Relaxed structures: C2/c BiVO4(010) on C2221 Y3TaO7(010)

2 cells of BiVO4(010) on 1 of Y3TaO7(010), with [100] along [001]; the film is strained by +3.0% and +2.7% in the plane and −2.1% along its normal. The learned potential PET-MAD placed the film on the substrate, for up to three pairs of terminations. DFT then relaxed up to 6 Å on each side of the interface, with the rest of the substrate held and the rest of the film rigid, and the same atoms of each slab alone.

The interface (16 Bi, 120 O, 8 Ta, 16 V and 24 Y atoms), relaxed in r2SCAN+rVV10:
184
Lattice="7.4245 0 0 0 7.4513 0 0 0 60.48" pbc="T T F"
O 1.857 7.445 7.65
Y 1.898 1.614 8.929
Y 1.816 5.825 8.932
O 1.857 3.72 9.677
O 7.311 1.581 9.937
O 3.827 5.861 9.942
O 3.884 1.573 9.977
O 7.254 5.867 9.985
O 1.857 7.448 10.553
Ta 3.769 0.025 11.116
Ta 7.372 7.423 11.116
Y 0.109 3.518 11.199
Y 3.6 3.925 11.204
O 5.569 7.449 11.885
O 5.569 3.727 12.294
O 0.178 1.525 12.49
O 3.531 5.932 12.495
O 3.42 1.295 12.577
O 1.853 3.727 12.557
O 0.297 6.171 12.586
Y 5.521 1.727 13.592
Y 5.618 5.725 13.591
Y 1.804 1.944 13.958
Y 1.91 5.505 13.962
O 5.568 0 14.959
O 1.856 0 15.06
O 3.9 2.202 15.123
O 7.117 2.353 15.076
O 4.02 5.098 15.076
O 7.236 5.249 15.123
O 1.856 3.726 15.707
Y 3.712 0.195 16.411
Ta 0 3.718 16.411
Ta 3.712 3.733 16.411
Y 0 7.256 16.411
O 5.568 3.726 17.116
O 3.524 2.202 17.699
O 0.308 2.353 17.747
O 3.405 5.098 17.747
O 0.188 5.249 17.699
O 5.568 0 17.763
O 1.856 0 17.864
Y 5.622 1.991 18.844
Y 5.515 5.46 18.844
Y 1.91 1.735 19.212
Y 1.802 5.716 19.212
O 5.568 3.726 20.192
O 4.02 1.372 20.31
O 1.856 3.726 20.294
O 7.117 6.079 20.31
O 7.236 1.524 20.357
O 3.9 5.928 20.357
O 1.856 0 20.94
Ta 3.712 0.008 21.645
Y 0 3.531 21.645
Y 3.712 3.921 21.645
Ta 0 7.444 21.645
O 5.568 0 22.349
O 0.188 1.524 22.933
O 3.524 5.928 22.933
O 3.405 1.372 22.98
O 5.568 3.726 22.996
O 0.308 6.079 22.98
O 1.856 3.726 23.097
Y 5.51 1.778 24.062
Y 5.63 5.674 24.072
Y 1.798 2.01 24.466
Y 1.903 5.442 24.467
O 7.1 2.513 25.426
O 5.584 0.007 25.461
O 3.892 2.213 25.541
O 4.024 5.003 25.477
O 7.242 5.244 25.557
O 1.851 -0.001 25.721
O 1.854 3.718 26.238
Y 3.825 0.225 26.788
Y 7.322 7.213 26.836
Ta 0.019 3.689 26.941
Ta 3.681 3.756 26.946
O 5.563 3.717 27.619
O 0.135 2.083 28.006
O 3.626 2.105 28.081
O 0.105 5.317 28.097
O 3.54 5.289 28.086
O 5.543 7.431 28.301
Y 5.594 1.985 29.155
Y 5.527 5.44 29.196
O 6.147 3.699 30.41
O 3.948 2.224 31
O 6.861 6.362 30.99
O 4.11 5.248 31.147
O 0.13 1.486 31.181
V 4.103 3.638 31.927
Bi 0.049 3.586 31.968
V 7.406 0.032 32.073
Bi 3.724 7.227 32.224
O 1.551 6.916 32.749
O 2.774 3.755 32.909
O 5.535 3.291 33.011
O 6.006 0.305 33.089
O 3.381 1.281 34.022
O 0.622 2.082 33.958
O 7.059 5.248 34.024
O 4.181 5.966 33.976
Bi 5.651 1.821 34.847
V 1.975 1.734 34.909
Bi 1.912 5.487 34.946
V 5.641 5.559 34.892
O 1.525 0.256 35.771
O 2.328 3.207 35.788
O 5.247 4.115 35.779
O 5.993 6.948 35.856
O 4.185 1.391 36.742
O 7.094 2.16 36.748
O 0.473 5.117 36.742
O 3.382 5.886 36.748
V 0.072 3.642 37.639
Bi 3.78 3.65 37.613
Bi 0.068 7.375 37.613
V 3.784 7.367 37.639
O 2.429 0.307 38.578
O 1.43 3.256 38.575
O 6.141 4.033 38.578
O 5.142 6.981 38.575
O 7.004 1.393 39.629
O 4.293 2.164 39.629
O 3.291 5.119 39.629
O 0.581 5.889 39.629
Bi 1.924 1.776 40.592
V 5.644 1.777 40.57
V 1.932 5.503 40.57
Bi 5.636 5.501 40.592
O 5.241 0.3 41.462
O 6.044 3.258 41.462
O 1.529 4.026 41.462
O 2.332 6.984 41.462
O 0.473 1.391 42.4
O 3.382 2.16 42.407
O 4.185 5.117 42.4
O 7.094 5.886 42.407
Bi 0.068 3.65 43.272
V 3.784 3.642 43.297
V 0.072 7.367 43.297
Bi 3.78 7.375 43.272
O 6.141 0.307 44.237
O 5.142 3.256 44.234
O 2.429 4.033 44.237
O 1.43 6.981 44.234
O 3.291 1.393 45.287
O 0.581 2.164 45.288
O 7.004 5.119 45.287
O 4.293 5.889 45.288
V 1.932 1.777 46.228
V 5.644 5.503 46.228
Bi 5.636 1.776 46.251
Bi 1.924 5.501 46.251
O 1.529 0.3 47.121
O 2.332 3.258 47.121
O 5.241 4.026 47.121
O 6.044 6.984 47.121
O 4.181 1.324 48.071
O 7.111 2.24 48.121
O 0.468 5.049 48.071
O 3.399 5.966 48.121
Bi 3.781 3.629 49.038
V 0.101 3.651 49.009
Bi 0.069 7.354 49.038
V 3.813 7.377 49.009
O 2.323 0.313 49.907
O 1.51 3.259 49.905
O 6.035 4.039 49.907
O 5.222 6.985 49.905
O 4.156 2.064 50.819
O 0.444 5.79 50.819
O 7.235 1.331 50.951
O 3.523 5.057 50.951
Bi 1.994 1.579 51.69
Bi 5.706 5.305 51.69
V 5.667 1.804 51.751
V 1.954 5.53 51.751
O 5.916 3.282 52.59
O 2.204 7.008 52.59
O 5.332 0.635 52.809
O 1.62 4.361 52.809

The strained slab of C2/c BiVO4(010) alone (16 Bi, 64 O and 16 V atoms), relaxed in r2SCAN+rVV10:
96
Lattice="7.4245 0 0 0 7.4513 0 0 0 35.84" pbc="T T F"
O 3.442 2.515 7.051
O 7.154 6.241 7.051
O 0.319 1.436 7.27
O 4.032 5.162 7.269
V 3.78 3.686 8.106
V 0.068 7.411 8.106
Bi 0.109 3.457 8.165
Bi 3.821 7.182 8.165
O 5.348 3.207 8.909
O 1.636 6.932 8.909
O 5.972 0.22 9.035
O 2.26 3.946 9.035
O 3.335 1.405 9.945
O 0.436 2.193 9.944
O 7.048 5.131 9.945
O 4.148 5.918 9.944
V 1.927 1.802 10.841
Bi 5.606 1.781 10.813
Bi 1.893 5.507 10.814
V 5.639 5.528 10.841
O 1.509 0.393 11.729
O 5.221 4.119 11.729
O 2.298 3.197 11.777
O 6.01 6.922 11.777
O 4.156 1.403 12.73
O 7.064 2.172 12.736
O 0.443 5.128 12.73
O 3.352 5.897 12.736
V 0.042 3.653 13.627
Bi 3.75 3.662 13.601
Bi 0.038 7.387 13.601
V 3.754 7.379 13.627
O 2.4 0.319 14.566
O 1.4 3.267 14.564
O 6.112 4.044 14.566
O 5.112 6.993 14.564
O 6.974 1.405 15.617
O 4.263 2.175 15.617
O 3.262 5.13 15.617
O 0.551 5.901 15.617
Bi 1.894 1.787 16.58
V 5.614 1.789 16.558
V 1.902 5.514 16.558
Bi 5.606 5.513 16.58
O 5.211 0.312 17.45
O 6.015 3.27 17.45
O 1.499 4.037 17.45
O 2.303 6.995 17.45
O 0.443 1.403 18.388
O 3.352 2.172 18.395
O 4.156 5.128 18.388
O 7.064 5.897 18.395
Bi 0.038 3.662 19.26
V 3.754 3.653 19.285
V 0.042 7.379 19.285
Bi 3.75 7.387 19.26
O 6.112 0.319 20.225
O 5.112 3.267 20.222
O 2.4 4.044 20.225
O 1.4 6.993 20.222
O 3.262 1.405 21.276
O 0.551 2.175 21.276
O 6.974 5.13 21.276
O 4.263 5.901 21.276
V 1.902 1.789 22.216
Bi 5.606 1.787 22.239
Bi 1.894 5.513 22.239
V 5.614 5.514 22.216
O 1.499 0.312 23.109
O 2.303 3.27 23.109
O 5.211 4.037 23.109
O 6.015 6.995 23.109
O 4.151 1.335 24.059
O 7.082 2.252 24.109
O 0.439 5.061 24.059
O 3.369 5.978 24.109
Bi 3.751 3.64 25.026
V 0.072 3.663 24.997
Bi 0.039 7.366 25.026
V 3.784 7.388 24.997
O 2.294 0.325 25.895
O 1.48 3.271 25.893
O 6.006 4.051 25.895
O 5.192 6.996 25.893
O 4.126 2.075 26.807
O 0.414 5.801 26.807
O 7.205 1.343 26.939
O 3.493 5.068 26.939
Bi 1.964 1.591 27.678
V 5.637 1.816 27.739
Bi 5.676 5.317 27.678
V 1.925 5.542 27.739
O 5.887 3.294 28.578
O 2.174 7.019 28.578
O 5.303 0.647 28.797
O 1.59 4.372 28.797

The interface (16 Bi, 120 O, 8 Ta, 16 V and 24 Y atoms), relaxed in r2SCAN+rVV10:
184
Lattice="7.4245 0 0 0 7.4513 0 0 0 60.48" pbc="T T F"
O 1.857 7.445 7.604
Y 1.898 1.614 8.883
Y 1.816 5.825 8.885
O 1.857 3.72 9.631
O 3.884 1.573 9.931
O 7.311 1.581 9.891
O 3.827 5.861 9.896
O 7.254 5.867 9.939
O 1.857 7.448 10.507
Ta 3.769 0.025 11.07
Ta 7.372 7.423 11.07
Y 0.109 3.518 11.153
Y 3.6 3.925 11.158
O 5.569 7.449 11.838
O 5.569 3.727 12.248
O 0.178 1.525 12.444
O 3.531 5.932 12.448
O 3.42 1.295 12.531
O 1.853 3.727 12.511
O 0.297 6.171 12.54
Y 5.521 1.727 13.546
Y 5.618 5.725 13.545
Y 1.804 1.944 13.912
Y 1.91 5.505 13.916
O 5.568 0 14.913
O 1.856 0 15.014
O 7.117 2.353 15.03
O 4.02 5.098 15.03
O 3.9 2.202 15.077
O 7.236 5.249 15.077
O 1.856 3.726 15.661
Y 3.712 0.195 16.365
Ta 0 3.718 16.365
Ta 3.712 3.733 16.365
Y 0 7.256 16.365
O 5.568 3.726 17.07
O 5.568 0 17.716
O 3.524 2.202 17.653
O 0.308 2.353 17.7
O 3.405 5.098 17.7
O 0.188 5.249 17.653
O 1.856 0 17.818
Y 5.622 1.991 18.798
Y 5.515 5.46 18.798
Y 1.91 1.735 19.166
Y 1.802 5.716 19.166
O 5.568 3.726 20.146
O 1.856 3.726 20.247
O 4.02 1.372 20.264
O 7.236 1.524 20.311
O 3.9 5.928 20.311
O 7.117 6.079 20.264
O 1.856 0 20.894
Ta 3.712 0.008 21.599
Y 0 3.531 21.599
Y 3.712 3.921 21.599
Ta 0 7.444 21.599
O 5.568 0 22.303
O 3.405 1.372 22.934
O 0.188 1.524 22.887
O 5.568 3.726 22.95
O 3.524 5.928 22.887
O 0.308 6.079 22.934
O 1.856 3.726 23.051
Y 5.511 1.778 24.022
Y 5.633 5.672 24.025
Y 1.783 2.007 24.418
Y 1.922 5.444 24.421
O 5.567 0.002 25.411
O 7.087 2.532 25.374
O 4.051 4.928 25.401
O 3.878 2.181 25.531
O 7.264 5.259 25.502
O 1.87 0.001 25.675
O 1.856 3.713 26.177
Y 3.829 0.262 26.781
Y 7.326 7.21 26.776
Ta 0.023 3.728 26.89
Ta 3.683 3.715 26.887
O 5.566 3.731 27.538
O 0.184 2.101 27.93
O 3.496 5.309 27.969
O 3.689 2.131 28.132
O 0.067 5.339 28.055
O 5.581 7.437 28.225
Y 5.763 1.984 29.147
Y 5.38 5.442 29.06
O 6.143 3.794 30.354
O 0.482 1.392 31.117
O 4.138 5.546 31.062
O 5.273 0.983 31.221
O 1.635 4.514 31.325
Bi 6.919 4.675 32.082
V 6.702 1.212 32.203
V 3.007 5.014 32.155
Bi 3.112 1.269 32.307
O 3.607 3.492 32.935
O 2.6 6.531 33.025
O 6.529 2.778 33.086
O 7.083 7.295 33.172
O 4.504 0.915 33.943
O 1.691 1.675 34.009
O 5.244 5.382 34.044
O 0.963 4.571 34.081
Bi 4.925 3.212 34.888
Bi 1.157 6.836 34.856
V 4.916 6.862 34.88
V 1.294 3.117 34.958
O 2.715 3.53 35.837
O 3.553 6.493 35.81
O 6.277 7.256 35.823
O 7.34 2.733 35.861
O 1.742 0.891 36.876
O 4.453 1.661 36.876
O 5.454 4.616 36.876
O 0.741 5.387 36.876
V 3.093 1.278 37.816
Bi 6.798 1.279 37.839
Bi 3.085 5.004 37.839
V 6.806 5.003 37.816
O 2.69 2.755 38.709
O 7.206 3.522 38.709
O 6.402 6.48 38.709
O 3.494 7.248 38.709
O 5.347 1.663 39.647
O 1.635 5.389 39.647
O 0.831 0.894 39.654
O 4.543 4.62 39.654
Bi 1.229 3.13 40.519
V 4.945 3.138 40.544
V 1.233 6.864 40.544
Bi 4.941 6.856 40.519
O 3.591 2.748 41.484
O 6.304 3.524 41.481
O 7.303 6.473 41.484
O 2.591 7.25 41.481
O 5.454 0.891 42.535
O 0.741 1.661 42.534
O 1.742 4.616 42.535
O 4.453 5.387 42.534
Bi 3.085 1.279 43.498
V 6.806 1.278 43.475
V 3.093 5.003 43.475
Bi 6.798 5.004 43.498
O 6.402 2.755 44.368
O 3.494 3.522 44.368
O 2.69 6.48 44.368
O 7.206 7.248 44.368
O 4.543 0.894 45.312
O 1.635 1.663 45.306
O 0.831 4.62 45.312
O 5.347 5.389 45.306
V 1.233 3.138 46.203
Bi 4.941 3.13 46.177
Bi 1.229 6.856 46.177
V 4.945 6.864 46.203
O 7.303 2.748 47.142
O 2.591 3.524 47.14
O 3.591 6.473 47.142
O 6.304 7.25 47.14
O 1.744 0.878 48.244
O 4.442 1.686 48.2
O 5.456 4.604 48.244
O 0.73 5.412 48.2
V 3.101 1.3 49.15
Bi 6.797 1.252 49.189
Bi 3.084 4.978 49.189
V 6.813 5.026 49.15
O 2.704 2.772 50.033
O 7.196 3.487 50.024
O 6.416 6.498 50.033
O 3.483 7.213 50.024
O 5.253 1.601 50.908
O 1.541 5.326 50.908
O 0.804 1.003 51.008
O 4.517 4.729 51.008
V 4.975 3.147 51.82
Bi 1.086 3.182 51.764
V 1.263 6.872 51.82
Bi 4.798 6.907 51.764
O 6.413 3.404 52.68
O 2.7 7.13 52.68
O 3.788 2.818 52.864
O 0.076 6.543 52.864

The strained slab of C2/c BiVO4(010) alone (16 Bi, 64 O and 16 V atoms), relaxed in r2SCAN+rVV10:
96
Lattice="7.4245 0 0 0 7.4513 0 0 0 35.84" pbc="T T F"
O 5.641 0.961 7.109
O 1.954 4.671 7.092
O 0.847 1.542 7.285
O 4.577 5.271 7.286
V 6.837 1.288 8.142
V 3.136 5.011 8.136
Bi 2.954 1.32 8.197
Bi 6.669 5.046 8.199
O 2.662 6.597 8.941
O 6.38 2.875 8.952
O 3.412 3.466 9.053
O 7.114 7.193 9.058
O 4.557 0.914 9.921
O 1.643 1.626 9.935
O 0.851 4.642 9.925
O 5.356 5.35 9.936
Bi 4.948 3.123 10.765
V 1.254 3.166 10.805
Bi 1.238 6.847 10.761
V 4.966 6.891 10.801
O 7.322 2.744 11.711
O 3.607 6.467 11.705
O 2.59 3.554 11.757
O 6.297 7.281 11.758
O 1.743 0.896 12.813
O 4.454 1.667 12.812
O 5.455 4.622 12.813
O 0.742 5.392 12.812
V 3.095 1.283 13.753
Bi 6.799 1.284 13.776
Bi 3.086 5.01 13.776
V 6.807 5.008 13.753
O 2.691 2.76 14.646
O 7.207 3.527 14.646
O 6.404 6.485 14.646
O 3.495 7.253 14.646
O 0.832 0.9 15.59
O 5.348 1.669 15.584
O 4.544 4.625 15.59
O 1.636 5.394 15.584
Bi 1.23 3.135 16.455
V 4.946 3.144 16.481
V 1.234 6.869 16.481
Bi 4.942 6.861 16.455
O 3.592 2.753 17.42
O 6.305 3.53 17.418
O 7.304 6.478 17.42
O 2.592 7.255 17.418
O 5.455 0.896 18.472
O 0.742 1.667 18.471
O 1.743 4.622 18.472
O 4.454 5.392 18.471
Bi 3.086 1.284 19.434
V 6.807 1.283 19.412
V 3.095 5.008 19.412
Bi 6.799 5.01 19.434
O 6.404 2.76 20.305
O 3.495 3.527 20.305
O 2.691 6.485 20.305
O 7.207 7.253 20.305
O 4.544 0.9 21.249
O 1.636 1.669 21.242
O 0.832 4.625 21.249
O 5.348 5.394 21.242
V 1.234 3.144 22.14
Bi 4.942 3.135 22.114
Bi 1.23 6.861 22.114
V 4.946 6.869 22.14
O 7.304 2.753 23.079
O 2.592 3.53 23.076
O 3.592 6.478 23.079
O 6.305 7.255 23.076
O 4.443 1.691 24.137
O 0.731 5.417 24.137
O 1.745 0.884 24.181
O 5.457 4.609 24.181
V 3.102 1.306 25.087
Bi 6.798 1.257 25.126
Bi 3.085 4.983 25.126
V 6.814 5.031 25.087
O 2.705 2.778 25.97
O 7.197 3.492 25.96
O 6.417 6.503 25.97
O 3.485 7.218 25.96
O 5.254 1.606 26.845
O 1.542 5.332 26.845
O 0.806 1.008 26.944
O 4.518 4.734 26.944
Bi 1.087 3.187 27.7
Bi 4.8 6.913 27.7
V 4.976 3.152 27.756
V 1.264 6.878 27.756
O 6.414 3.409 28.616
O 2.701 7.135 28.616
O 3.79 2.823 28.801
O 0.077 6.549 28.801
